Relaxed surfaces of AsP3In4 (I-42m)

Miller indices refer to the conventional cell with roughly a = 6.0 Å, c = 11.9 Å. A slab's termination, or an adsorbate's site, needn't be the most stable one. Unless it was free, the lattice is the bulk crystal's, which may come from another functional.

A (110) slab (3 As, 12 In and 9 P atoms), relaxed in r2SCAN with the first 8 atoms held:
24
Lattice="7.2941 0 0 -2.4301 6.8774 0 0 0 24.9135" pbc="T T F"
P 3.647 0 11.426
In 3.667 2.566 11.382
P -1.215 3.439 11.426
In -1.196 6.004 11.47
P 0 0 13.532
In -0.044 2.556 13.532
As 2.432 3.439 13.532
In 2.439 6.067 13.532
P -1.084 3.336 7.023
P 1.357 6.788 7.023
In -0.868 5.773 7.61
In 3.979 2.345 7.659
As 7.267 0.019 9.33
In -0.019 2.648 9.26
P 2.414 3.451 9.312
In 2.361 6.013 9.26
P 3.617 0.02 15.62
P 6.05 3.46 15.62
In -1.241 6.036 15.681
In 3.64 2.585 15.76
In 0.326 2.382 17.28
In 2.727 5.776 17.28
P 2.541 3.362 17.948
As -2.281 6.772 18.023

A (102) slab (5 As, 20 In and 15 P atoms), relaxed in r2SCAN:
40
Lattice="5.9563 0 0 0 16.8455 0 0 0 22.8397" pbc="T T F"
As 3.062 2.11 6.9
P 3.04 6.302 7.018
P 3.054 10.56 7.018
P 3.012 14.715 7.009
In 1.748 4.235 7.643
In 1.854 8.435 7.622
In 1.78 12.623 7.675
In 1.783 16.816 7.651
In 4.341 2.098 9.239
In 4.366 14.74 9.195
P 5.825 0.002 9.303
P 5.826 4.196 9.332
In 4.314 6.269 9.253
As 5.824 8.428 9.304
In 4.299 10.577 9.267
P 5.826 12.635 9.332
In 1.346 0.029 11.403
P 2.888 2.099 11.393
In 1.41 4.212 11.396
P 2.895 6.315 11.42
In 1.41 8.418 11.443
P 2.888 10.531 11.446
In 1.346 12.601 11.437
As 2.905 14.738 11.42
As 5.824 4.202 13.536
P 5.826 8.434 13.508
P 5.825 12.628 13.537
P 5.826 16.841 13.508
In 4.299 2.053 13.573
In 4.314 6.362 13.587
In 4.341 10.532 13.6
In 4.366 14.736 13.644
In 1.78 0.007 15.164
In 1.854 4.195 15.217
In 1.748 8.395 15.197
In 1.783 12.66 15.188
P 3.054 2.07 15.822
P 3.04 6.328 15.821
P 3.012 14.761 15.831
As 3.062 10.52 15.94

A (211) slab (4 As, 16 In and 12 P atoms), relaxed in r2SCAN with the first 12 atoms held:
32
Lattice="7.2941 0 0 -0.0018 11.1427 0 0 0 24.3945" pbc="T T F"
As 2.43 6.367 10.419
In 7.248 7.184 10.753
P 1.215 2.388 11.069
In 6.097 3.213 11.359
P -0.002 9.551 11.719
In 4.867 10.301 12.025
P 6.077 5.571 12.369
In 3.665 6.363 12.74
As 4.862 1.592 13.019
In 2.386 2.408 13.352
P 3.645 8.755 13.669
In 1.233 9.58 13.958
P 0.932 3.174 7.25
As 0.373 0.883 7.519
In 6.372 4.695 8.05
P 6.367 7.21 8.275
In 5.292 0.848 8.579
In 4.117 7.863 9.127
P 4.69 3.217 9.162
In 2.253 3.907 9.361
P 3.687 10.328 9.67
In 1.173 0.057 10.023
P 2.359 4.829 14.285
In 7.191 5.637 14.721
P 1.211 0.785 14.932
In 6.17 1.677 15.465
In 5.25 9.196 15.621
As 0.223 8.001 15.834
In 3.797 3.986 16.196
P 6.264 4.039 16.468
In 3.003 1.309 16.646
P 5.064 0.01 17.147

A (101) slab (6 As, 24 In and 18 P atoms), relaxed in r2SCAN:
48
Lattice="5.9563 0 0 0 13.3168 0 0 0 30.3219" pbc="T T F"
As 5.148 0.821 7.444
In 2.622 4.967 8.13
P 5.933 9.429 8.235
P 3.421 2.199 8.407
In 4.687 11.671 8.394
In 1.354 0.793 9.192
In 4.746 7.483 9.382
P 0.091 5.262 9.629
P 2.718 12.022 9.922
In 1.388 9.902 10.349
In 4.555 3.274 10.491
P 2.886 7.934 11.091
P 0.008 1.338 11.314
In 1.353 5.957 11.764
In 4.325 12.727 11.847
As 5.862 10.64 12.43
As 2.944 3.989 12.478
In 4.346 8.613 13.125
In 1.444 1.983 13.291
P 5.889 6.659 13.796
P 2.933 0.001 13.897
In 4.426 4.688 14.543
In 1.45 11.308 14.46
P 2.897 9.292 15.103
P 5.875 2.691 15.219
In 1.447 7.294 15.779
In 4.428 0.675 15.862
P 5.911 11.981 16.425
P 2.91 5.324 16.526
In 4.422 10 17.031
In 1.368 3.37 17.197
As 5.923 7.994 17.844
As 2.884 1.343 17.892
In 1.347 12.572 18.475
In 4.331 6.026 18.558
P 2.986 10.644 19.008
P 5.864 4.048 19.23
In 1.576 8.709 19.831
In 4.366 2.08 19.973
P 5.697 13.277 20.399
P 3.069 6.721 20.692
In 1.768 4.5 20.94
In 4.332 11.189 21.13
In 1.709 0.312 21.928
P 0.443 9.784 21.915
P 2.955 2.553 22.087
In 5.601 7.015 22.192
As 2.169 11.162 22.878
